Relaxed surfaces of VAlNb13B30 (P-6m2)

Miller indices refer to the conventional cell with roughly a = 5.3 Å, c = 16.5 Å. A slab's termination, or an adsorbate's site, needn't be the most stable one. Unless it was free, the lattice is the bulk crystal's, which may come from another functional.

A (0001) slab (2 Al, 60 B, 26 Nb and 2 V atoms), relaxed in r2SCAN:
90
Lattice="5.3356 0 0 0 9.2415 0 0 0 31.4033" pbc="T T F"
Al 2.668 7.752 7.531
Nb 2.668 1.41 7.602
V 0 0.005 7.751
B 1.785 3.123 8.944
B 3.55 3.123 8.944
B 0.875 1.589 8.983
B 4.461 1.589 8.983
B 0.874 4.624 9.003
B 4.461 4.624 9.003
B 1.788 6.14 8.968
B 3.548 6.14 8.968
B 0.877 7.652 8.999
B 4.458 7.652 8.999
B 1.766 9.216 9.09
B 3.57 9.216 9.09
Nb 2.668 1.558 10.715
Nb 0 3.093 10.704
Nb 2.668 4.624 10.676
Nb 0 6.147 10.701
Nb 2.668 7.698 10.743
Nb 0 0.001 10.752
B 1.779 3.083 12.348
B 3.556 3.083 12.348
B 1.78 0.009 12.372
B 3.556 0.009 12.372
B 0.892 1.541 12.359
B 4.444 1.541 12.359
B 0.889 4.622 12.355
B 4.446 4.622 12.355
B 1.776 6.157 12.352
B 3.56 6.157 12.352
B 0.887 7.706 12.363
B 4.448 7.706 12.363
Nb 0 3.077 14.036
Nb 2.668 4.623 14.032
Nb 0 6.164 14.031
Nb 2.668 7.707 14.043
Nb 0 0.003 14.052
Nb 2.668 1.547 14.055
B 1.779 0.001 15.712
B 3.556 0.001 15.712
B 0.888 1.544 15.711
B 4.447 1.544 15.711
B 1.779 3.083 15.701
B 3.557 3.083 15.701
B 0.888 4.622 15.691
B 4.447 4.622 15.691
B 1.78 6.165 15.692
B 3.556 6.165 15.692
B 0.889 7.704 15.701
B 4.446 7.704 15.701
Nb 0 6.168 17.347
Nb 0 0.003 17.37
Nb 2.668 1.543 17.372
Nb 0 3.087 17.359
Nb 2.668 4.623 17.351
Nb 2.668 7.697 17.366
B 1.779 0.001 19.047
B 3.557 0.001 19.047
B 1.78 3.085 19.039
B 3.555 3.085 19.039
B 0.888 4.63 19.03
B 4.447 4.63 19.03
B 1.776 6.161 19.043
B 3.559 6.161 19.043
B 0.892 1.536 19.05
B 4.444 1.536 19.05
B 0.888 7.704 19.055
B 4.447 7.704 19.055
Nb 0 0.004 20.726
Nb 2.668 1.526 20.702
Nb 0 3.077 20.66
Nb 2.668 4.622 20.651
Nb 0 6.179 20.687
Nb 2.668 7.714 20.698
B 0.902 4.595 22.313
B 4.434 4.595 22.313
B 1.793 0.004 22.399
B 3.542 0.004 22.399
B 0.88 1.52 22.434
B 4.455 1.52 22.434
B 1.79 3.031 22.403
B 3.545 3.031 22.403
B 1.793 6.21 22.419
B 3.543 6.21 22.419
B 0.882 7.744 22.459
B 4.453 7.744 22.459
V 2.668 4.626 23.651
Nb 0 6.031 23.801
Al 0 3.131 23.871

A (0001) slab (2 Al, 60 B, 26 Nb and 2 V atoms), relaxed in r2SCAN with the first 36 atoms held:
90
Lattice="5.3356 0 0 0 9.2415 0 0 0 29.801" pbc="T T F"
B 1.781 0.003 12.366
B 3.555 0.003 12.366
B 0.893 1.541 12.366
B 4.443 1.541 12.366
B 1.78 3.077 12.366
B 3.556 3.077 12.366
B 0.887 4.623 12.366
B 4.448 4.623 12.366
B 1.775 6.161 12.366
B 3.56 6.161 12.366
B 0.888 7.698 12.366
B 4.448 7.698 12.366
Nb 0 0 14.035
Nb 2.668 1.54 14.044
Nb 0 3.081 14.043
Nb 2.668 4.621 14.035
Nb 0 6.161 14.044
Nb 2.668 7.701 14.043
B 1.777 0 15.702
B 3.559 0 15.702
B 0.888 1.539 15.702
B 4.448 1.539 15.702
B 1.779 3.082 15.702
B 3.556 3.082 15.702
B 0.891 4.62 15.702
B 4.444 4.62 15.702
B 1.78 6.16 15.702
B 3.556 6.16 15.702
B 0.889 7.703 15.702
B 4.447 7.703 15.702
Nb 0 0 17.368
Nb 2.668 1.54 17.359
Nb 0 3.081 17.36
Nb 2.668 4.621 17.368
Nb 0 6.161 17.359
Nb 2.668 7.701 17.36
Al 0 3.081 6.994
Al 2.668 7.702 6.994
Nb 2.668 1.542 7.53
Nb 0 6.163 7.53
V 2.668 4.619 7.686
V 0 9.24 7.686
B 0.88 1.542 9.001
B 4.455 1.542 9.001
B 1.772 3.087 9.001
B 3.564 3.087 9.001
B 0.891 4.612 9
B 4.444 4.612 9
B 1.787 6.163 9.001
B 3.548 6.163 9.001
B 0.896 7.707 9.001
B 4.44 7.707 9.001
B 1.777 9.233 9
B 3.559 9.233 9
Nb 0 0 10.718
Nb 2.668 1.54 10.701
Nb 0 3.081 10.698
Nb 2.668 4.621 10.718
Nb 0 6.161 10.701
Nb 2.668 7.702 10.698
B 1.778 0.002 19.037
B 3.558 0.002 19.037
B 0.89 1.539 19.037
B 4.445 1.539 19.037
B 1.78 3.08 19.037
B 3.556 3.08 19.037
B 0.89 4.622 19.037
B 4.445 4.622 19.037
B 1.778 6.159 19.037
B 3.558 6.159 19.037
B 0.888 7.701 19.037
B 4.448 7.701 19.037
Nb 0 0 20.664
Nb 2.668 1.54 20.663
Nb 0 3.081 20.656
Nb 2.668 4.621 20.664
Nb 0 6.161 20.663
Nb 2.668 7.701 20.656
B 0.888 1.542 22.329
B 4.447 1.542 22.329
B 1.777 3.08 22.329
B 3.559 3.08 22.329
B 0.888 4.619 22.329
B 4.447 4.619 22.329
B 1.779 6.162 22.329
B 3.556 6.162 22.329
B 0.891 7.701 22.329
B 4.445 7.701 22.329
B 1.779 9.24 22.329
B 3.556 9.24 22.329

A (10-12) slab (4 Al, 120 B, 52 Nb and 4 V atoms, net moment 0.2 μB), relaxed in r2SCAN with the first 90 atoms held:
180
Lattice="5.3356 0 0 0 19.0195 0 0 0 31.2123" pbc="T T F"
B 1.772 5.884 11.725
B 3.564 5.884 11.725
Nb 2.668 15.457 11.706
B 0.899 2.348 11.96
B 4.437 2.348 11.96
Nb 0 11.802 11.976
B 1.775 17.664 12.242
B 3.56 17.664 12.242
Nb 2.668 8.126 12.257
V 0 4.49 12.516
B 0.891 14 12.516
B 4.444 14 12.516
Nb 2.668 0.834 12.786
B 1.78 10.335 12.788
B 3.556 10.335 12.788
B 0.873 6.64 13.085
B 4.463 6.64 13.085
Nb 0 16.197 13.057
B 1.772 3.083 13.282
B 3.564 3.083 13.282
Nb 2.668 12.544 13.326
Nb 0 8.895 13.592
B 0.888 18.411 13.585
B 4.448 18.411 13.585
Nb 2.668 5.239 13.862
B 1.78 14.748 13.861
B 3.556 14.748 13.861
Nb 0 1.562 14.144
B 0.887 11.086 14.139
B 4.448 11.086 14.139
B 1.769 7.394 14.442
B 3.566 7.394 14.442
Nb 2.668 16.946 14.403
B 0.873 3.839 14.642
B 4.463 3.839 14.642
Nb 0 13.3 14.668
B 1.781 0.143 14.936
B 3.555 0.143 14.936
Nb 2.668 9.665 14.927
Al 0 5.987 15.209
B 0.889 15.498 15.21
B 4.447 15.498 15.21
Nb 2.668 2.352 15.467
B 1.775 11.833 15.484
B 3.56 11.833 15.484
Nb 0 17.702 15.745
B 0.896 8.129 15.763
B 4.44 8.129 15.763
B 1.769 4.593 15.999
B 3.566 4.593 15.999
Nb 2.668 14.048 16.014
B 0.893 0.89 16.281
B 4.443 0.89 16.281
Nb 0 10.371 16.296
V 2.668 6.736 16.555
B 1.777 16.245 16.554
B 3.559 16.245 16.554
Nb 0 3.08 16.825
B 0.888 12.58 16.827
B 4.448 12.58 16.827
B 1.795 8.885 17.124
B 3.541 8.885 17.124
Nb 2.668 18.442 17.096
B 0.896 5.328 17.32
B 4.44 5.328 17.32
Nb 0 14.789 17.364
B 1.78 1.637 17.624
B 3.556 1.637 17.624
Nb 2.668 11.14 17.631
Nb 0 7.484 17.901
B 0.888 16.993 17.9
B 4.448 16.993 17.9
Nb 2.668 3.807 18.183
B 1.781 13.331 18.178
B 3.555 13.331 18.178
Nb 0 0.172 18.441
B 0.899 9.639 18.48
B 4.437 9.639 18.48
B 1.795 6.084 18.681
B 3.541 6.084 18.681
Nb 2.668 15.545 18.706
B 0.887 2.388 18.975
B 4.448 2.388 18.975
Nb 0 11.91 18.965
Al 2.668 8.233 19.247
B 1.779 17.743 19.249
B 3.556 17.743 19.249
Nb 0 4.597 19.506
B 0.893 14.079 19.522
B 4.443 14.079 19.522
Nb 2.668 16.892 7.588
B 0.806 3.64 7.804
B 4.529 3.64 7.804
B 1.831 0.04 7.993
B 3.505 0.04 7.993
Nb 2.668 9.536 8.098
B 0.872 15.506 8.164
B 4.464 15.506 8.164
Nb 0 5.805 8.393
B 1.82 11.638 8.499
B 3.515 11.638 8.499
V 2.668 2.181 8.672
B 0.875 8.073 8.703
B 4.46 8.073 8.703
Nb 0 17.66 8.785
B 1.805 4.435 8.89
B 3.53 4.435 8.89
Nb 2.668 13.949 9.013
B 0.884 0.858 9.172
B 4.451 0.858 9.172
Nb 0 10.28 9.317
Nb 2.668 6.637 9.573
B 1.776 16.166 9.559
B 3.56 16.166 9.559
B 0.876 12.501 9.673
B 4.459 12.501 9.673
Nb 0 2.966 9.879
B 1.778 8.81 10.095
B 3.558 8.81 10.095
Nb 2.668 18.356 10.153
Nb 0 14.682 10.292
B 0.898 5.147 10.412
B 4.438 5.147 10.412
B 1.79 1.584 10.617
B 3.546 1.584 10.617
Nb 2.668 11.029 10.673
Nb 0 7.41 10.903
B 0.884 16.931 10.891
B 4.452 16.931 10.891
Al 2.668 3.737 11.039
B 1.776 13.242 11.121
B 3.559 13.242 11.121
B 0.887 9.593 11.435
B 4.448 9.593 11.435
Nb 0 0.117 11.466
Nb 2.668 0.917 19.76
B 1.783 10.362 19.791
B 3.552 10.362 19.791
B 0.898 6.845 20.04
B 4.437 6.845 20.04
Nb 0 16.299 20.067
B 1.781 3.127 20.32
B 3.555 3.127 20.32
Nb 2.668 12.591 20.34
V 0 9.028 20.501
B 0.892 18.495 20.638
B 4.443 18.495 20.638
Nb 2.668 5.343 20.893
B 1.774 14.842 20.87
B 3.562 14.842 20.87
Nb 0 1.688 21.079
B 0.879 11.168 21.108
B 4.456 11.168 21.108
B 1.792 7.545 21.438
B 3.544 7.545 21.438
Nb 2.668 17.086 21.399
B 0.886 3.907 21.646
B 4.449 3.907 21.646
Nb 0 13.366 21.654
Nb 2.668 9.754 21.88
B 1.8 0.235 22.081
B 3.536 0.235 22.081
Nb 0 6.106 22.168
Nb 2.668 2.452 22.432
B 0.862 15.529 22.407
B 4.473 15.529 22.407
B 1.788 11.911 22.518
B 3.548 11.911 22.518
B 0.828 8.361 22.581
B 4.508 8.361 22.581
Nb 0 17.844 22.72
Nb 2.668 14.183 22.86
B 1.795 4.604 23.024
B 3.541 4.604 23.024
Al 0 10.367 23.018
B 0.848 1.084 23.254
B 4.487 1.084 23.254
B 1.862 16.334 23.482
B 3.473 16.334 23.482
Nb 0 3.226 23.637
